Relaxed structures from a DFT study of the aqueous cleavage of the Sn-O bond of Sn(CH3)(OH)2-OSn(OH)2CH3 (a cluster model of a tin-oxo resist) by HF with H3O⁺; 3 further explicit waters, its parts already together

They can include metastable forms and fragments. Learned potentials proposed many of the starting structures.

The reactants' complex (2 C, 1 F, 20 H, 9 O and 2 Sn atoms, charge +1, singlet), relaxed in B3LYP-D4 in a continuum of water:
34
pbc="F F F"
C 2.705 -0.084 -2.797
Sn 1.478 -0.218 -1.077
O 1.955 1.828 -0.367
O 1.909 -0.995 0.737
O -0.461 0.16 -1.011
Sn -1.589 0.446 0.594
C -3.584 -0.263 0.675
O -0.69 1.356 2.16
O -1.967 2.448 -0.276
F 0.155 3.467 -0.876
O 0.988 -2.417 -1.505
O -1.125 -3.427 -0.136
O -0.626 -1.363 1.536
O 1.989 1.375 2.273
H 3.742 0.021 -2.452
H 2.574 -0.994 -3.396
H 2.389 0.809 -3.352
H 2.062 1.844 0.621
H 2.202 -0.303 1.365
H -4.144 0.202 -0.146
H -3.556 -1.355 0.569
H -4.005 0.024 1.648
H -0.94 2.293 2.195
H -1.063 2.93 -0.536
H 0.364 -1.303 1.385
H 2.33 1.907 3.007
H 0.873 -2.621 -2.448
H -0.892 -2.177 1.034
H -1.982 -3.391 -0.593
H -1.029 -4.347 0.162
H 1.217 2.512 -0.587
H -2.473 3.057 0.286
H 0.199 -2.803 -1.037
H 0.996 1.381 2.345

The products' complex (2 C, 1 F, 20 H, 9 O and 2 Sn atoms, charge +1, singlet), relaxed in B3LYP-D4 in a continuum of water:
34
pbc="F F F"
C -1.197 -4.112 -1.084
Sn -0.938 -2.012 -1.182
O -1.01 -1.035 -2.925
O -1.999 -0.753 -0.079
O 1.027 -1.526 -0.684
Sn 0.808 1.501 1.56
C 1.587 3.152 2.642
O -0.771 2.823 0.649
O -0.724 0.289 2.062
F 2.151 0.08 2.256
O 1.94 -2.441 1.538
O -0.096 1.507 -2.63
O -2.362 1.748 -1.077
O 1.336 0.955 -0.306
H -2.252 -4.326 -1.296
H -0.535 -4.558 -1.838
H -0.919 -4.424 -0.069
H -0.737 -1.583 -3.68
H -1.503 -0.425 0.724
H 0.759 3.602 3.206
H 2.373 2.785 3.313
H 1.989 3.864 1.91
H -1.271 3.348 1.295
H -0.42 -0.438 2.631
H 2.812 -2.861 1.479
H -1.45 2.41 0.008
H 1.4 -1.98 0.154
H 2.1 -1.536 1.909
H 0.245 1.928 -3.433
H -0.331 0.578 -2.879
H -2.325 0.803 -0.779
H -1.694 1.787 -1.797
H 0.826 1.353 -1.051
H 1.181 -0.502 -0.546

An intermediate (2 C, 1 F, 20 H, 9 O and 2 Sn atoms, charge +1, singlet), relaxed in B3LYP-D4 in a continuum of water:
34
pbc="F F F"
C 2.659 0.517 -2.228
Sn 1.478 0.728 -0.485
O 0.954 2.887 -0.789
O 1.896 1.232 1.405
O -0.54 0.447 -0.413
Sn -1.935 1.276 1.168
C -3.569 0.112 0.47
O -0.619 0.605 2.542
O -1.328 3.03 0.35
F -2.915 2.344 2.616
O 1.795 -1.335 0.226
O 1.251 -2.976 -1.834
O -1.203 -2.149 -0.651
O -0.116 -1.965 1.951
H 3.685 0.298 -1.906
H 2.238 -0.321 -2.799
H 2.605 1.456 -2.792
H 0.043 3.071 -0.362
H 2.077 2.182 1.49
H -4.496 0.597 0.799
H -3.512 0.061 -0.625
H -3.473 -0.89 0.908
H 0.294 0.887 2.301
H -0.789 -0.511 -0.573
H -0.971 -2.303 0.288
H 1.139 -1.619 0.934
H 1.692 -1.993 -0.514
H -0.453 -2.537 -1.147
H 1.559 -3.896 -1.848
H 1.513 -2.603 -2.691
H 0.898 3.158 -1.72
H -1.561 3.785 0.913
H 0.059 -2.516 2.729
H -0.355 -1.056 2.288

An intermediate (2 C, 1 F, 20 H, 9 O and 2 Sn atoms, charge +1, singlet), relaxed in B3LYP-D4 in a continuum of water:
34
pbc="F F F"
C -2.306 1.891 2.711
Sn -1.158 0.298 1.911
O 0.453 -0.368 2.916
O -1.954 -1.539 1.679
O -0.38 0.623 0.091
Sn -0.601 -0.464 -1.59
C -2.503 -1.157 -2.221
O 1.198 -1.003 -2.316
O -0.3 -2.324 -0.302
F -0.475 1.278 -2.706
O 1.831 -2.065 1.346
O 1.638 2.822 -2.273
O 1.905 1.705 0.041
O 3.114 -0.468 -0.469
H -3.161 2.046 2.041
H -1.658 2.777 2.743
H -2.631 1.596 3.717
H 0.962 0.343 3.337
H -2.91 -1.519 1.508
H -3.079 -1.399 -1.318
H -2.988 -0.362 -2.8
H -2.347 -2.055 -2.834
H 1.41 -0.477 -3.104
H 1.387 3.759 -2.26
H 0.944 1.313 0.124
H 2.165 -2.83 1.838
H 1.394 -1.468 2.012
H 2.488 0.86 -0.132
H 1.881 2.224 -0.839
H 0.817 2.327 -2.518
H 0.546 -2.309 0.228
H -1.006 -2.273 0.397
H 2.504 -0.712 -1.214
H 2.819 -1.069 0.256
